Relaxed point defects in Se5Ca6As2Ga2 (P63/mmc)

Each is one defect in a periodic cell, named by the atoms that it adds and removes. Nearby atoms may have rearranged, and its site needn't be the most stable one. Unless it was free, the lattice is the bulk crystal's, which may come from another functional.

One Se vacancy (As28Ca84Ga28Se69), relaxed in r2SCAN+rVV10:
209
Lattice="-10.2407 -3.5475 0 8.1925 -7.0949 0 0 0 50.9318" pbc="T T T"
Se -4.098 -7.096 0.012
Se 0 -7.093 0.012
Se 4.096 -7.095 0.013
Se -6.145 -3.548 0.013
Se -2.048 -3.548 0.013
Se 2.048 -3.547 0.013
Se 0.002 -0.001 0.012
Ca -2.048 -8.277 1.737
Ca 2.047 -8.276 1.74
Ca -8.189 -4.732 1.744
Ca -4.097 -4.732 1.74
Ca 0 -4.726 1.744
Ca 4.093 -4.732 1.744
Ca -2.046 -1.182 1.74
Se -0.004 -9.459 3.473
Se -6.133 -5.921 3.478
Se -2.047 -5.916 3.473
Se 2.035 -5.918 3.478
Se 6.147 -5.91 3.473
Se -4.096 -2.365 3.468
Se 0.002 -2.351 3.478
Ca -2.049 -10.613 5.212
Ca -4.071 -7.109 5.212
Ca -0.025 -7.11 5.212
Ca 4.092 -7.094 5.194
Ca -6.143 -3.552 5.194
Ca -2.045 -3.544 5.194
Ca 2.048 -3.547 5.196
Se 2.036 -8.279 6.92
Se -8.201 -4.72 6.92
Se -4.088 -4.74 6.92
Se -0.004 -4.742 6.92
Se 4.109 -4.727 6.92
Se -2.043 -1.171 6.92
Ca -0.034 -9.442 8.622
Ca -2.047 -5.951 8.622
Ca -6.146 -5.908 8.645
Ca 2.053 -5.913 8.645
Ca 6.177 -5.892 8.622
Ca -4.096 -2.365 8.641
Ca -0.003 -2.369 8.645
As -2.049 -10.639 10.512
As -4.093 -7.096 10.512
As -0.002 -7.097 10.512
As 4.107 -7.091 10.505
As -2.05 -3.558 10.505
As -6.153 -3.54 10.505
As 2.048 -3.547 10.516
Ga -2.048 -8.277 11.508
Ga 2.054 -8.274 11.498
Ga -8.192 -4.727 11.503
Ga -4.102 -4.726 11.498
Ga -0.003 -4.731 11.503
Ga 4.099 -4.732 11.503
Ga -2.048 -1.189 11.498
Ga -2.048 -8.277 13.948
Ga 2.049 -8.276 13.94
Ga -8.193 -4.729 13.944
Ga -4.098 -4.73 13.94
Ga -0.001 -4.731 13.944
Ga 4.098 -4.73 13.944
Ga -2.047 -1.184 13.94
As -4.096 -7.094 14.93
As 0.001 -7.095 14.93
As 4.098 -7.095 14.928
As -6.145 -3.546 14.928
As -2.049 -3.549 14.928
As 2.048 -3.547 14.927
As -0.001 -0.001 14.93
Ca 0 -9.46 16.814
Ca -6.145 -5.912 16.814
Ca -2.048 -5.912 16.814
Ca 2.049 -5.912 16.814
Ca 6.144 -5.912 16.814
Ca -4.096 -2.365 16.814
Ca 0 -2.366 16.814
Se -2.048 -8.277 18.54
Se 2.048 -8.277 18.54
Se -8.193 -4.73 18.54
Se -4.096 -4.73 18.54
Se 0 -4.73 18.54
Se 4.096 -4.73 18.54
Se -2.048 -1.183 18.54
Ca -4.096 -7.095 20.27
Ca 0 -7.095 20.27
Ca 4.096 -7.095 20.27
Ca -6.144 -3.547 20.27
Ca -2.048 -3.547 20.27
Ca 2.048 -3.547 20.271
Ca 0 0 20.27
Se 0 -9.46 22.001
Se -6.144 -5.912 22.001
Se -2.048 -5.912 22.001
Se 2.048 -5.912 22.001
Se 6.144 -5.912 22.001
Se -4.096 -2.365 22.001
Se 0 -2.365 22.001
Ca -2.048 -8.277 23.731
Ca 2.048 -8.277 23.731
Ca -8.193 -4.73 23.731
Ca -4.096 -4.73 23.731
Ca 0 -4.73 23.731
Ca 4.096 -4.73 23.731
Ca -2.048 -1.182 23.731
Se -4.096 -7.095 25.462
Se 0 -7.095 25.462
Se 4.096 -7.095 25.462
Se -6.144 -3.547 25.462
Se -2.048 -3.547 25.462
Se 2.048 -3.547 25.462
Se 0 0 25.462
Ca 0 -9.46 27.192
Ca -6.144 -5.912 27.192
Ca -2.048 -5.912 27.192
Ca 2.048 -5.912 27.192
Ca 6.144 -5.912 27.192
Ca -4.096 -2.365 27.192
Ca 0 -2.365 27.192
Se -2.048 -8.277 28.923
Se 2.048 -8.277 28.923
Se -8.193 -4.73 28.923
Se -4.096 -4.73 28.923
Se 0 -4.73 28.923
Se 4.096 -4.73 28.923
Se -2.048 -1.182 28.923
Ca -4.096 -7.095 30.653
Ca 0 -7.095 30.653
Ca 4.096 -7.095 30.653
Ca -6.144 -3.547 30.653
Ca -2.048 -3.547 30.653
Ca 2.048 -3.547 30.653
Ca 0 0 30.653
Se 0 -9.46 32.384
Se -6.144 -5.912 32.384
Se -2.048 -5.912 32.384
Se 2.048 -5.912 32.384
Se 6.144 -5.912 32.384
Se -4.096 -2.365 32.384
Se 0 -2.365 32.384
Ca -2.048 -8.277 34.109
Ca 2.048 -8.277 34.109
Ca -8.193 -4.73 34.109
Ca -4.096 -4.73 34.109
Ca 0 -4.73 34.109
Ca 4.096 -4.73 34.109
Ca -2.048 -1.182 34.109
As -4.096 -7.095 35.993
As 0 -7.095 35.993
As 4.096 -7.095 35.993
As -6.144 -3.547 35.993
As -2.048 -3.547 35.993
As 2.048 -3.547 35.993
As 0 0 35.993
Ga 0 -9.46 36.982
Ga -6.144 -5.912 36.982
Ga -2.048 -5.912 36.982
Ga 2.048 -5.912 36.982
Ga 6.144 -5.912 36.982
Ga -4.096 -2.365 36.982
Ga 0 -2.365 36.982
Ga 0 -9.46 39.423
Ga -6.144 -5.912 39.423
Ga -2.048 -5.912 39.423
Ga 2.048 -5.912 39.423
Ga 6.144 -5.912 39.423
Ga -4.096 -2.365 39.423
Ga 0 -2.365 39.423
As -4.096 -7.095 40.412
As 0 -7.095 40.412
As 4.096 -7.095 40.412
As -6.144 -3.547 40.412
As -2.048 -3.547 40.412
As 2.048 -3.547 40.412
As 0 0 40.412
Ca -2.048 -8.277 42.295
Ca 2.048 -8.277 42.295
Ca -8.193 -4.73 42.295
Ca -4.096 -4.73 42.295
Ca 0 -4.73 42.295
Ca 4.096 -4.73 42.295
Ca -2.048 -1.182 42.295
Se 0 -9.46 44.022
Se -6.144 -5.912 44.022
Se -2.048 -5.912 44.022
Se 2.048 -5.912 44.022
Se 6.144 -5.912 44.022
Se -4.096 -2.365 44.022
Se 0 -2.365 44.022
Ca -4.096 -7.095 45.751
Ca 0 -7.095 45.751
Ca 4.096 -7.095 45.751
Ca -6.144 -3.547 45.751
Ca -2.048 -3.548 45.751
Ca 2.048 -3.547 45.751
Ca 0 0 45.751
Se -2.048 -8.277 47.483
Se 2.048 -8.277 47.483
Se -8.193 -4.73 47.483
Se -4.096 -4.73 47.483
Se 0 -4.73 47.483
Se 4.096 -4.73 47.483
Se -2.048 -1.183 47.483
Ca 0 -9.46 49.212
Ca -6.145 -5.912 49.212
Ca -2.049 -5.912 49.212
Ca 2.048 -5.912 49.212
Ca 6.145 -5.913 49.212
Ca -4.096 -2.365 49.213
Ca 0 -2.365 49.212
